Relaxed surfaces of V4GaGeC2 (P-6m2)

Miller indices refer to the conventional cell with roughly a = 3.0 Å, c = 12.5 Å. A slab's termination, or an adsorbate's site, needn't be the most stable one. Unless it was free, the lattice is the bulk crystal's, which may come from another functional.

A (10-10) slab (8 C, 4 Ga, 4 Ge and 16 V atoms), relaxed in r2SCAN with the first 16 atoms held:
32
Lattice="2.9579 0 0 0 12.4075 0 0 0 25.6602" pbc="T T F"
V 0 2.075 10.695
Ge 0 6.204 10.695
V 0 10.332 10.695
C 1.479 3.145 11.549
C 1.479 9.262 11.549
Ga 0 0 12.403
V 0 4.24 12.403
V 0 8.168 12.403
V 1.479 2.075 13.257
Ge 1.479 6.204 13.257
V 1.479 10.332 13.257
C 0 3.145 14.111
C 0 9.262 14.111
Ga 1.479 0 14.965
V 1.479 4.24 14.965
V 1.479 8.168 14.965
Ga 0 0 7.42
V 1.479 2.015 8.362
V 1.479 10.392 8.362
C 0 3.218 8.9
C 0 9.19 8.9
V 1.479 4.191 9.858
V 1.479 8.217 9.858
Ga 1.479 0 9.951
V 0 2.103 15.794
Ge 0 6.204 15.84
V 0 10.305 15.794
C 1.479 3.058 16.756
C 1.479 9.35 16.756
V 0 4.255 17.353
V 0 8.153 17.353
Ge 1.479 6.204 18.345

A (10-10) slab (8 C, 4 Ga, 4 Ge and 16 V atoms), relaxed in r2SCAN with the first 16 atoms held:
32
Lattice="2.9579 0 0 0 12.4075 0 0 0 25.6602" pbc="T T F"
Ga 0 0 6.17
V 1.479 2.015 7.112
V 1.479 10.392 7.112
C 0 3.218 7.65
C 0 9.19 7.65
V 1.479 4.191 8.608
V 1.479 8.217 8.608
Ga 1.479 0 8.701
V 0 2.075 9.445
Ge 0 6.204 9.445
V 0 10.332 9.445
C 1.479 3.145 10.299
C 1.479 9.262 10.299
Ga 0 0 11.153
V 0 4.24 11.153
V 0 8.168 11.153
V 1.479 2.057 11.971
Ge 1.479 6.204 12.015
V 1.479 10.351 11.971
C 0 3.124 12.826
C 0 9.284 12.826
V 1.479 4.216 13.689
V 1.479 8.192 13.689
Ga 1.479 0 13.821
V 0 2.107 14.531
V 0 10.3 14.531
Ge 0 6.204 14.551
C 1.479 3.065 15.492
C 1.479 9.342 15.492
V 0 4.264 16.075
V 0 8.144 16.075
Ge 1.479 6.204 17.068

A (10-10) slab (8 C, 4 Ga, 4 Ge and 16 V atoms), relaxed in r2SCAN with the first 16 atoms held:
32
Lattice="2.9579 0 0 0 12.4075 0 0 0 25.6602" pbc="T T F"
Ge 1.479 6.204 6.065
V 0 4.255 7.058
V 0 8.153 7.058
C 1.479 3.058 7.654
C 1.479 9.35 7.654
V 0 2.103 8.616
Ge 0 6.204 8.57
V 0 10.305 8.616
Ga 1.479 0 9.445
V 1.479 4.24 9.445
V 1.479 8.168 9.445
C 0 3.145 10.299
C 0 9.262 10.299
V 1.479 2.075 11.153
Ge 1.479 6.204 11.153
V 1.479 10.332 11.153
Ga 0 0 11.969
V 0 4.281 11.969
V 0 8.127 11.969
C 1.479 3.194 12.82
C 1.479 9.213 12.82
V 0 2.097 13.641
V 0 10.311 13.641
Ge 0 6.204 13.991
Ga 1.479 0 14.373
V 1.479 4.144 14.57
V 1.479 8.263 14.57
C 0 3.146 15.501
C 0 9.261 15.501
V 1.479 1.953 16.014
V 1.479 10.454 16.014
Ga 0 0 17.001

A (10-10) slab with H added as an adsorbate (24 C, 12 Ga, 12 Ge, 1 H and 48 V atoms), relaxed in r2SCAN with the first 48 atoms held:
97
Lattice="8.8736 0 0 0 12.4075 0 0 0 25.6602" pbc="T T F"
Ge 1.479 6.204 6.065
Ge 4.437 6.204 6.065
Ge 7.395 6.204 6.065
V 0 4.255 7.058
V 2.958 4.255 7.058
V 5.916 4.255 7.058
V 0 8.153 7.058
V 2.958 8.153 7.058
V 5.916 8.153 7.058
C 1.479 3.058 7.654
C 4.437 3.058 7.654
C 7.395 3.058 7.654
C 1.479 9.35 7.654
C 4.437 9.35 7.654
C 7.395 9.35 7.654
V 0 2.103 8.616
V 2.958 2.103 8.616
V 5.916 2.103 8.616
Ge 0 6.204 8.57
Ge 2.958 6.204 8.57
Ge 5.916 6.204 8.57
V 0 10.305 8.616
V 2.958 10.305 8.616
V 5.916 10.305 8.616
Ga 1.479 0 9.445
Ga 4.437 0 9.445
Ga 7.395 0 9.445
V 1.479 4.24 9.445
V 4.437 4.24 9.445
V 7.395 4.24 9.445
V 1.479 8.168 9.445
V 4.437 8.168 9.445
V 7.395 8.168 9.445
C 0 3.145 10.299
C 2.958 3.145 10.299
C 5.916 3.145 10.299
C 0 9.262 10.299
C 2.958 9.262 10.299
C 5.916 9.262 10.299
V 1.479 2.075 11.153
V 4.437 2.075 11.153
V 7.395 2.075 11.153
Ge 1.479 6.204 11.153
Ge 4.437 6.204 11.153
Ge 7.395 6.204 11.153
V 1.479 10.332 11.153
V 4.437 10.332 11.153
V 7.395 10.332 11.153
Ga 0 0 11.974
Ga 2.952 0.001 11.972
Ga 5.922 0.001 11.972
V 0 4.285 11.963
V 2.96 4.281 11.966
V 5.914 4.281 11.966
V 0 8.125 11.964
V 2.958 8.126 11.966
V 5.915 8.126 11.966
C 1.48 3.193 12.818
C 4.437 3.191 12.826
C 7.394 3.193 12.818
C 1.479 9.213 12.82
C 4.437 9.218 12.822
C 7.394 9.213 12.82
V 0 2.104 13.644
V 0 10.304 13.647
V 2.954 10.312 13.647
V 5.92 10.312 13.647
V 2.955 2.097 13.652
V 5.918 2.097 13.652
Ge 0 6.203 13.967
Ge 2.97 6.204 13.978
Ge 5.904 6.204 13.978
Ga 1.467 0.008 14.399
Ga 7.407 0.008 14.399
Ga 4.437 12.406 14.358
V 4.437 4.14 14.576
V 1.491 4.155 14.557
V 7.383 4.155 14.557
V 1.48 8.252 14.561
V 4.437 8.263 14.565
V 7.393 8.252 14.561
C 2.954 3.145 15.506
C 5.92 3.145 15.506
C 0 3.198 15.47
C 0 9.243 15.499
C 2.962 9.251 15.498
C 5.912 9.251 15.498
V 4.437 1.94 16.007
V 1.455 1.992 16.042
V 7.419 1.992 16.042
V 1.492 10.429 16.016
V 7.381 10.429 16.016
V 4.437 10.462 16.007
Ga 2.944 0 16.992
Ga 5.929 0 16.992
Ga 0 12.236 17.03
H 0 1.549 17.24

A (10-10) slab with H added as an adsorbate (24 C, 12 Ga, 12 Ge, 1 H and 48 V atoms), relaxed in r2SCAN with the first 48 atoms held:
97
Lattice="8.8736 0 0 0 12.4075 0 0 0 25.6602" pbc="T T F"
Ge 1.479 6.204 6.065
Ge 4.437 6.204 6.065
Ge 7.395 6.204 6.065
V 0 4.255 7.058
V 2.958 4.255 7.058
V 5.916 4.255 7.058
V 0 8.153 7.058
V 2.958 8.153 7.058
V 5.916 8.153 7.058
C 1.479 3.058 7.654
C 4.437 3.058 7.654
C 7.395 3.058 7.654
C 1.479 9.35 7.654
C 4.437 9.35 7.654
C 7.395 9.35 7.654
V 0 2.103 8.616
V 2.958 2.103 8.616
V 5.916 2.103 8.616
Ge 0 6.204 8.57
Ge 2.958 6.204 8.57
Ge 5.916 6.204 8.57
V 0 10.305 8.616
V 2.958 10.305 8.616
V 5.916 10.305 8.616
Ga 1.479 0 9.445
Ga 4.437 0 9.445
Ga 7.395 0 9.445
V 1.479 4.24 9.445
V 4.437 4.24 9.445
V 7.395 4.24 9.445
V 1.479 8.168 9.445
V 4.437 8.168 9.445
V 7.395 8.168 9.445
C 0 3.145 10.299
C 2.958 3.145 10.299
C 5.916 3.145 10.299
C 0 9.262 10.299
C 2.958 9.262 10.299
C 5.916 9.262 10.299
V 1.479 2.075 11.153
V 4.437 2.075 11.153
V 7.395 2.075 11.153
Ge 1.479 6.204 11.153
Ge 4.437 6.204 11.153
Ge 7.395 6.204 11.153
V 1.479 10.332 11.153
V 4.437 10.332 11.153
V 7.395 10.332 11.153
Ga 0.003 0 11.969
Ga 2.954 0 11.969
Ga 5.916 -0.001 11.962
V 0.002 4.281 11.968
V 2.956 4.281 11.968
V 5.916 4.283 11.964
V 0 8.125 11.964
V 2.958 8.125 11.964
V 5.916 8.123 11.965
C 1.479 3.19 12.821
C 4.435 3.194 12.82
C 7.396 3.194 12.82
C 1.479 9.212 12.819
C 4.435 9.213 12.82
C 7.396 9.213 12.82
V 2.959 2.095 13.65
V 5.916 2.102 13.637
V 8.872 2.095 13.65
V 0.004 10.312 13.648
V 2.953 10.312 13.648
V 5.916 10.304 13.646
Ge 2.959 6.201 13.973
Ge 5.916 6.204 13.979
Ge 8.872 6.201 13.973
Ga 1.479 0.018 14.398
Ga 4.448 12.404 14.357
Ga 7.383 12.404 14.357
V 1.479 4.15 14.563
V 4.439 4.154 14.561
V 7.392 4.154 14.561
V 1.479 8.251 14.561
V 4.436 8.258 14.563
V 7.396 8.258 14.563
C 0.009 3.146 15.494
C 2.949 3.146 15.494
C 5.916 3.154 15.489
C 2.964 9.244 15.5
C 5.916 9.249 15.502
C 8.867 9.244 15.5
V 4.44 1.956 15.99
V 7.391 1.956 15.99
V 1.479 10.428 15.986
V 4.448 10.447 16.013
V 7.383 10.447 16.013
V 1.479 1.977 16.102
Ga 5.916 0.006 16.987
Ga 2.966 12.39 16.958
Ga 8.866 12.39 16.958
H 1.479 1.164 17.661

A (10-10) slab with N added as an adsorbate (24 C, 12 Ga, 12 Ge, 1 N and 48 V atoms), relaxed in r2SCAN with the first 48 atoms held:
97
Lattice="8.8736 0 0 0 12.4075 0 0 0 25.6602" pbc="T T F"
Ga 0 0 6.17
Ga 2.958 0 6.17
Ga 5.916 0 6.17
V 1.479 2.015 7.112
V 4.437 2.015 7.112
V 7.395 2.015 7.112
V 1.479 10.392 7.112
V 4.437 10.392 7.112
V 7.395 10.392 7.112
C 0 3.218 7.65
C 2.958 3.218 7.65
C 5.916 3.218 7.65
C 0 9.19 7.65
C 2.958 9.19 7.65
C 5.916 9.19 7.65
V 1.479 4.191 8.608
V 4.437 4.191 8.608
V 7.395 4.191 8.608
V 1.479 8.217 8.608
V 4.437 8.217 8.608
V 7.395 8.217 8.608
Ga 1.479 0 8.701
Ga 4.437 0 8.701
Ga 7.395 0 8.701
V 0 2.075 9.445
V 2.958 2.075 9.445
V 5.916 2.075 9.445
Ge 0 6.204 9.445
Ge 2.958 6.204 9.445
Ge 5.916 6.204 9.445
V 0 10.332 9.445
V 2.958 10.332 9.445
V 5.916 10.332 9.445
C 1.479 3.145 10.299
C 4.437 3.145 10.299
C 7.395 3.145 10.299
C 1.479 9.262 10.299
C 4.437 9.262 10.299
C 7.395 9.262 10.299
Ga 0 0 11.153
Ga 2.958 0 11.153
Ga 5.916 0 11.153
V 0 4.24 11.153
V 2.958 4.24 11.153
V 5.916 4.24 11.153
V 0 8.168 11.153
V 2.958 8.168 11.153
V 5.916 8.168 11.153
V 1.478 2.057 11.98
V 4.437 2.058 11.975
V 7.396 2.057 11.98
Ge 1.467 6.204 12.034
Ge 4.437 6.204 11.987
Ge 7.406 6.204 12.034
V 4.437 10.349 11.975
V 1.478 10.35 11.98
V 7.396 10.35 11.98
C 2.957 3.14 12.823
C 5.917 3.14 12.823
C 2.957 9.268 12.823
C 5.917 9.268 12.823
C 0 3.084 12.852
C 0 9.323 12.852
Ga 1.716 0 13.733
Ga 7.158 0 13.733
V 1.451 4.185 13.706
V 4.437 4.247 13.679
V 7.422 4.185 13.706
V 1.451 8.222 13.706
V 4.437 8.161 13.679
V 7.422 8.222 13.706
Ga 4.437 0 13.881
V 2.989 2.153 14.533
V 5.885 2.153 14.533
Ge 2.935 6.204 14.535
Ge 5.939 6.204 14.535
V 2.989 10.255 14.533
V 5.885 10.255 14.533
V 0 1.914 14.579
Ge 0 6.204 14.581
V 0 10.494 14.579
N 0 0 14.847
C 1.472 3.03 15.5
C 7.401 3.03 15.5
C 4.437 3.119 15.505
C 4.437 9.289 15.505
C 1.472 9.378 15.5
C 7.401 9.378 15.5
V 0 4.203 16.07
V 2.937 4.288 16.083
V 5.937 4.288 16.083
V 2.937 8.119 16.083
V 5.937 8.119 16.083
V 0 8.205 16.07
Ge 1.407 6.204 17.074
Ge 4.437 6.204 17.053
Ge 7.467 6.204 17.074

A (10-10) slab with N added as an adsorbate (24 C, 12 Ga, 12 Ge, 1 N and 48 V atoms), relaxed in r2SCAN with the first 48 atoms held:
97
Lattice="8.8736 0 0 0 12.4075 0 0 0 25.6602" pbc="T T F"
Ge 1.479 6.204 6.065
Ge 4.437 6.204 6.065
Ge 7.395 6.204 6.065
V 0 4.255 7.058
V 2.958 4.255 7.058
V 5.916 4.255 7.058
V 0 8.153 7.058
V 2.958 8.153 7.058
V 5.916 8.153 7.058
C 1.479 3.058 7.654
C 4.437 3.058 7.654
C 7.395 3.058 7.654
C 1.479 9.35 7.654
C 4.437 9.35 7.654
C 7.395 9.35 7.654
V 0 2.103 8.616
V 2.958 2.103 8.616
V 5.916 2.103 8.616
Ge 0 6.204 8.57
Ge 2.958 6.204 8.57
Ge 5.916 6.204 8.57
V 0 10.305 8.616
V 2.958 10.305 8.616
V 5.916 10.305 8.616
Ga 1.479 0 9.445
Ga 4.437 0 9.445
Ga 7.395 0 9.445
V 1.479 4.24 9.445
V 4.437 4.24 9.445
V 7.395 4.24 9.445
V 1.479 8.168 9.445
V 4.437 8.168 9.445
V 7.395 8.168 9.445
C 0 3.145 10.299
C 2.958 3.145 10.299
C 5.916 3.145 10.299
C 0 9.262 10.299
C 2.958 9.262 10.299
C 5.916 9.262 10.299
V 1.479 2.075 11.153
V 4.437 2.075 11.153
V 7.395 2.075 11.153
Ge 1.479 6.204 11.153
Ge 4.437 6.204 11.153
Ge 7.395 6.204 11.153
V 1.479 10.332 11.153
V 4.437 10.332 11.153
V 7.395 10.332 11.153
Ga 2.951 0 11.982
Ga 5.923 0 11.982
V 0 4.278 11.96
V 2.959 4.275 11.974
V 5.914 4.275 11.974
V 0 8.131 11.963
V 2.956 8.13 11.963
V 5.917 8.13 11.963
Ga 0 12.399 11.967
C 1.481 3.179 12.82
C 4.437 3.183 12.837
C 7.393 3.179 12.82
C 1.477 9.221 12.82
C 4.437 9.222 12.82
C 7.396 9.221 12.82
V 0 2.075 13.63
V 2.964 2.094 13.671
V 5.91 2.094 13.672
V 0 10.315 13.661
V 2.954 10.317 13.659
V 5.919 10.317 13.659
Ge 0 6.195 13.925
Ge 2.966 6.205 13.945
Ge 5.908 6.205 13.944
Ga 4.437 0.001 14.382
Ga 1.456 0.024 14.457
Ga 7.417 0.024 14.458
V 1.502 4.174 14.531
V 7.372 4.175 14.531
V 1.475 8.242 14.546
V 4.437 8.239 14.542
V 7.398 8.242 14.546
V 4.437 4.186 14.569
C 0 3.206 15.321
C 2.946 3.19 15.507
C 5.927 3.19 15.507
C 0 9.216 15.501
C 2.958 9.206 15.494
C 5.916 9.206 15.494
V 4.437 1.993 16
V 1.494 10.391 16.015
V 4.437 10.398 15.984
V 7.379 10.39 16.016
V 1.366 2.021 16.141
V 7.507 2.021 16.14
Ga 2.991 12.391 16.914
Ga 5.883 12.391 16.915
Ga -0.001 12.148 17.216
N 0 1.64 17.368
